Relaxed point defects in Al4CO4 (I-4)

Each is one defect in a periodic cell, named by the atoms that it adds and removes. Nearby atoms may have rearranged, and its site needn't be the most stable one. Unless it was free, the lattice is the bulk crystal's, which may come from another functional.

One interstitial He atom (Al8C2HeO8), relaxed in r2SCAN with the lattice free:
19
Lattice="3.437 -3.4348 2.2607 3.4374 3.4359 2.2618 -6.8752 0.0003 4.5236" pbc="T T T"
O 1.555 0.792 1.343
Al 2.054 -0.744 2.199
O 0.731 -1.579 3.119
O -0.843 1.503 3.108
C -3.512 -0.033 3.326
C 3.393 -0.035 3.355
O 1.79 2.593 3.61
Al -1.387 2.663 4.435
Al 1.263 -2.744 4.454
Al -2.78 -1.357 4.477
Al 4.11 -1.364 4.511
Al 2.651 1.289 4.508
O -4.315 -1.863 5.347
O -2.685 1.803 5.335
O -1.62 -0.826 5.819
O 1.479 0.743 5.826
Al -0.78 -2.138 6.741
Al -2.167 0.689 6.702
He -0.046 -0.033 8.999
